Relaxed structures: Fm-3m Au(110) on Pn-3m Ag2O(110)

8 cells of Au(110) on 3 of Ag2O(110), with [001] along [1-11]; the film is strained by −0.4% and −0.4% in the plane and +0.7% along its normal. The learned potential PET-MAD placed the film on the substrate, for up to three pairs of terminations. DFT then relaxed up to 6 Å on each side of the interface, with the rest of the substrate held and the rest of the film rigid, and the same atoms of each slab alone.

The interface (Ag84Au64O42), relaxed in r2SCAN+rVV10:
190
Lattice="4.7286 6.6872 0 -9.4571 6.6872 0 0 0 48" pbc="T T F"
Ag -7.308 6.701 7.378
Ag -2.579 6.701 7.378
Ag 2.149 6.701 7.378
O -9.364 6.704 8.047
O -4.635 6.704 8.047
O 0.094 6.704 8.047
O -2.198 3.36 8.134
O -6.927 10.047 8.134
O -2.198 10.047 8.134
Ag -0.881 1.828 8.323
Ag -5.596 4.883 8.311
Ag -0.867 4.883 8.311
Ag -5.609 8.515 8.323
Ag -0.881 8.515 8.323
Ag -5.596 11.57 8.311
Ag -3.379 3.36 9.793
Ag 1.35 3.36 9.793
Ag -3.379 10.047 9.793
Ag -8.45 6.694 9.958
Ag -3.721 6.694 9.958
Ag 1.008 6.694 9.958
O -4.643 3.356 11.44
O 0.085 3.356 11.44
O -4.643 10.043 11.44
Ag -1.135 1.687 11.495
Ag -5.866 5.024 11.502
Ag -1.137 5.024 11.502
O -7.077 6.7 11.524
O -2.348 6.7 11.524
O 2.38 6.7 11.524
Ag -5.864 8.374 11.495
Ag -1.135 8.374 11.495
Ag -5.866 11.711 11.502
Ag -3.546 3.344 13.177
Ag 1.182 3.344 13.177
Ag -8.275 6.687 13.177
Ag -3.546 6.687 13.177
Ag 1.182 6.687 13.177
Ag -3.546 10.031 13.177
O 0 0 14.849
Ag -1.182 1.672 14.849
O -2.364 3.344 14.849
O 2.364 3.344 14.849
Ag -5.911 5.015 14.849
Ag -1.182 5.015 14.849
Ag 3.546 5.015 14.849
O -4.729 6.687 14.849
O 0 6.687 14.849
Ag -5.911 8.359 14.849
Ag -1.182 8.359 14.849
O -2.364 10.031 14.849
Ag -3.546 3.344 16.52
Ag 1.182 3.344 16.52
Ag -8.275 6.687 16.52
Ag -3.546 6.687 16.52
Ag 1.182 6.687 16.52
Ag -3.546 10.031 16.52
Ag -1.182 1.672 18.192
O -4.729 3.344 18.192
O 0 3.344 18.192
Ag -5.911 5.015 18.192
Ag -1.182 5.015 18.192
Ag 3.546 5.015 18.192
O -7.093 6.687 18.192
O -2.364 6.687 18.192
O 2.364 6.687 18.192
Ag -5.911 8.359 18.192
Ag -1.182 8.359 18.192
O -4.729 10.031 18.192
Ag -3.546 3.344 19.864
Ag 1.182 3.344 19.864
Ag -8.275 6.687 19.864
Ag -3.546 6.687 19.864
Ag 1.182 6.687 19.864
Ag -3.546 10.031 19.864
O 0 0 21.536
Ag -1.182 1.672 21.536
O -2.364 3.344 21.536
O 2.364 3.344 21.536
Ag -5.911 5.015 21.536
Ag -1.182 5.015 21.536
Ag 3.546 5.015 21.536
O -4.729 6.687 21.536
O 0 6.687 21.536
Ag -5.911 8.359 21.536
Ag -1.182 8.359 21.536
O -2.364 10.031 21.536
Ag -3.546 3.344 23.208
Ag 1.182 3.344 23.208
Ag -8.275 6.687 23.208
Ag -3.546 6.687 23.208
Ag 1.182 6.687 23.208
Ag -3.546 10.031 23.208
O -0.149 3.135 24.745
Ag -1.319 4.854 24.777
Ag -5.823 5.116 24.759
O -2.293 6.684 24.813
O -7.053 6.785 24.838
Ag -1.094 8.367 24.788
Ag -1.396 1.5 24.907
O -4.681 3.404 24.904
Ag -5.922 8.501 24.863
O -4.71 10.168 24.909
Ag 3.398 5.031 25.009
O 2.044 6.582 25.111
Ag -3.711 6.952 26.309
Ag -3.188 9.977 26.297
Ag -3.409 3.16 26.532
Ag 0.923 3.164 26.506
Ag -8.17 6.376 26.522
Ag 0.585 6.179 26.57
Ag -5.596 5.084 27.711
O -1.718 9.883 27.745
O -1.075 5.78 27.766
Ag -0.853 1.114 27.852
Ag -1.337 7.857 27.909
O -4.87 7.014 28.018
Ag 3.254 4.736 28.117
O -2.27 2.681 28.156
O -4.509 12.688 28.245
Ag -6.422 8.355 28.343
O 1.708 3.302 28.391
Ag -3.107 5.751 29.017
Ag 1.352 7.554 29.029
Ag -0.581 4.006 29.083
Ag -3.297 10.803 29.102
Au -7.851 6.74 30.354
Au -3.157 8.323 30.425
Au -3.167 3.355 30.482
Au -5.529 5.007 30.479
Au 1.609 5.097 30.468
Au -0.813 6.68 30.515
Au -5.512 9.984 30.506
Au -0.741 1.635 30.585
Au 1.589 2.537 31.808
Au 3.967 5.827 31.82
Au -5.547 7.506 31.799
Au -0.796 9.188 31.802
Au -0.776 4.176 31.914
Au -3.17 5.851 31.878
Au 1.58 7.536 31.892
Au -3.146 10.875 31.884
Au -7.885 6.704 33.312
Au -3.172 8.354 33.338
Au -0.785 1.66 33.404
Au -3.176 3.338 33.365
Au -5.534 5.014 33.358
Au 1.591 5.008 33.369
Au -0.806 6.699 33.382
Au -5.531 10.02 33.365
Au 1.573 2.5 34.801
Au -0.798 4.185 34.802
Au 3.947 5.846 34.795
Au -3.172 5.851 34.802
Au -5.53 7.519 34.789
Au 1.565 7.518 34.803
Au -0.811 9.198 34.794
Au -3.164 10.871 34.797
Au -0.797 1.671 36.276
Au -3.162 3.343 36.276
Au -5.526 5.015 36.276
Au 1.567 5.015 36.276
Au -7.89 6.687 36.276
Au -0.797 6.687 36.276
Au -3.162 8.358 36.276
Au -5.526 10.03 36.276
Au 1.567 2.504 37.703
Au -0.797 4.176 37.703
Au -3.161 5.848 37.703
Au 3.931 5.848 37.703
Au -5.526 7.519 37.703
Au 1.567 7.519 37.703
Au -0.797 9.191 37.703
Au -3.161 10.863 37.703
Au -0.796 1.666 39.286
Au -3.16 3.337 39.286
Au -5.524 5.009 39.286
Au 1.569 5.009 39.286
Au -7.888 6.681 39.286
Au -0.796 6.681 39.286
Au -3.16 8.353 39.286
Au -5.524 10.025 39.286
Au 1.572 2.501 40.563
Au -0.792 4.173 40.563
Au -3.157 5.844 40.563
Au 3.936 5.844 40.563
Au -5.521 7.516 40.563
Au 1.572 7.516 40.563
Au -0.792 9.188 40.563
Au -3.157 10.86 40.563

The strained slab of Fm-3m Au(110) alone (Au64), relaxed in r2SCAN+rVV10:
64
Lattice="4.7286 6.6872 0 -9.4571 6.6872 0 0 0 24" pbc="T T F"
Au -0.794 1.67 6.966
Au -3.158 3.341 6.966
Au -5.523 5.013 6.966
Au 1.57 5.013 6.966
Au -7.887 6.685 6.966
Au -0.794 6.685 6.966
Au -3.158 8.357 6.966
Au -5.523 10.029 6.966
Au 1.568 2.507 8.247
Au -0.797 4.178 8.247
Au -3.161 5.85 8.247
Au 3.932 5.85 8.247
Au -5.525 7.522 8.247
Au 1.568 7.522 8.247
Au -0.797 9.194 8.247
Au -3.161 10.866 8.247
Au -0.799 1.671 9.826
Au -3.163 3.343 9.826
Au -5.527 5.015 9.826
Au 1.566 5.015 9.826
Au -7.892 6.687 9.826
Au -0.799 6.687 9.826
Au -3.163 8.359 9.826
Au -5.527 10.03 9.826
Au 1.565 2.508 11.253
Au -0.799 4.18 11.253
Au -3.163 5.852 11.253
Au 3.929 5.852 11.253
Au -5.528 7.524 11.253
Au 1.565 7.524 11.253
Au -0.799 9.195 11.253
Au -3.163 10.867 11.253
Au -0.799 1.672 12.747
Au -3.164 3.344 12.747
Au -5.528 5.016 12.747
Au 1.565 5.016 12.747
Au -7.892 6.688 12.747
Au -0.799 6.688 12.747
Au -3.164 8.36 12.747
Au -5.528 10.031 12.747
Au 1.565 2.505 14.174
Au -0.799 4.177 14.174
Au -3.163 5.849 14.174
Au 3.929 5.849 14.174
Au -5.528 7.521 14.174
Au 1.565 7.521 14.174
Au -0.799 9.192 14.174
Au -3.163 10.864 14.174
Au -0.797 1.667 15.757
Au -3.162 3.339 15.757
Au -5.526 5.01 15.757
Au 1.567 5.01 15.757
Au -7.89 6.682 15.757
Au -0.797 6.682 15.757
Au -3.162 8.354 15.757
Au -5.526 10.026 15.757
Au 1.57 2.502 17.034
Au -0.794 4.174 17.034
Au -3.159 5.846 17.034
Au 3.934 5.846 17.034
Au -5.523 7.517 17.034
Au 1.57 7.517 17.034
Au -0.794 9.189 17.034
Au -3.159 10.861 17.034
